Relaxed point defects in CdSnSbP (Cc)

Each is one defect in a periodic cell, named by the atoms that it adds and removes. Nearby atoms may have rearranged, and its site needn't be the most stable one. Unless it was free, the lattice is the bulk crystal's, which may come from another functional.

Cd in place of one Sn atom (Cd13P12Sb12Sn11, charge -1, atomic moments summing to 0.5 μB), relaxed in r2SCAN+rVV10:
48
Lattice="-4.2936 -8.8109 6.0653 4.2936 -8.8109 -6.0653 8.9069 -4.4055 6.0772" pbc="T T T"
Sb 4.48 -9.832 -4.551
Cd 2.54 -5.275 -3.076
Cd 2.14 -10.057 -3.015
Sn 6.834 -9.785 -3.024
Sb 6.743 -12.174 -1.56
P 2.37 -12.143 -1.558
Sb 2.317 -7.677 -1.557
Sn 0.368 -12.265 -0.008
Sn 9.068 -12.187 0.019
Cd 4.414 -11.91 -0.021
Sn 4.632 -7.845 -0.018
Cd 0.016 -7.523 -0.017
Sn 0.331 -3.377 0.011
P 0.246 -14.265 1.47
Sb 4.62 -14.266 1.534
P 9 -14.264 1.51
Sb 0.195 -9.912 1.516
P 4.569 -9.877 1.527
P 0.188 -5.453 1.489
Sb 4.614 -5.473 1.49
Sb 9.048 -9.921 1.61
Cd 2.24 -14.541 2.998
Cd 6.656 -10.145 2.982
Cd 2.256 -5.735 2.989
Sn -1.829 -5.383 3.016
Cd 6.675 -18.903 3.096
Sn 6.977 -14.222 3.052
Sn 2.543 -9.818 3.052
Sn 6.94 -5.406 3.057
Sb -1.918 -7.753 4.503
Sb 6.88 -7.773 4.549
P 2.417 -16.569 4.565
Sb 6.861 -16.541 4.626
P -1.93 -12.154 4.629
Sb 2.434 -12.176 4.573
P 6.839 -12.173 4.563
P 2.454 -7.76 4.55
Cd 8.929 -20.69 6.034
Cd 4.448 -16.413 6.12
Sn 4.803 -12.254 6.084
Cd 0.092 -11.838 6.11
Sn 0.415 -7.804 6.074
Cd 4.531 -7.51 6.053
P 4.688 -14.304 7.597
Sb 4.704 -9.885 7.592
P 0.326 -9.809 7.634
Cd 6.741 -14.591 9.117
P 2.535 -12.178 10.634

Sn in place of one Cd atom (Cd11P12Sb12Sn13, charge +2), relaxed in r2SCAN+rVV10:
48
Lattice="-4.2936 -8.8109 6.0653 4.2936 -8.8109 -6.0653 8.9069 -4.4055 6.0772" pbc="T T T"
Sb 4.489 -9.916 -4.471
Sn 6.921 -9.766 -2.985
Sn 2.413 -5.461 -2.999
Sb 6.791 -12.157 -1.541
P 2.356 -12.15 -1.525
Sb 2.364 -7.765 -1.441
Sn 0.091 -16.396 -0.018
Sn 0.298 -12.215 -0.04
Cd 4.437 -11.871 -0.034
Sn 0.292 -3.44 -0.05
Sn 9.099 -12.189 0.075
Sn 4.737 -7.801 0.062
P 0.188 -14.308 1.484
P 8.963 -14.262 1.511
Sb 4.597 -14.238 1.5
Sb 0.214 -9.888 1.511
P 4.597 -9.86 1.523
Sb 8.988 -9.832 1.545
P 0.184 -5.435 1.529
Sb 4.616 -5.434 1.556
Cd 6.703 -18.911 3.026
Cd 2.277 -14.553 3.018
Sn 6.939 -14.202 3.049
Cd 6.636 -10.152 3.038
Sn 2.564 -9.823 3.042
Cd 2.249 -5.731 3.023
Sn 6.996 -5.42 3.049
Sn -1.887 -5.338 2.997
Cd 10.954 -14.482 3.081
Sb 6.844 -16.561 4.543
P -1.932 -12.198 4.547
Sb 2.434 -12.177 4.53
Sb -1.88 -7.785 4.453
P 2.408 -7.773 4.532
Sb 6.832 -7.762 4.545
P 2.449 -16.552 4.571
P 6.842 -12.175 4.561
Sn 4.797 -12.234 6.05
Cd 4.469 -7.47 6.03
Cd 4.512 -16.292 6.058
Cd 0.115 -11.91 6.064
Cd 8.878 -11.893 6.081
Sn 0.442 -7.81 6.13
Sb 4.695 -9.861 7.525
P 4.704 -14.256 7.573
P 0.322 -9.872 7.589
Cd 6.744 -14.636 9.042
P 2.585 -12.156 10.658
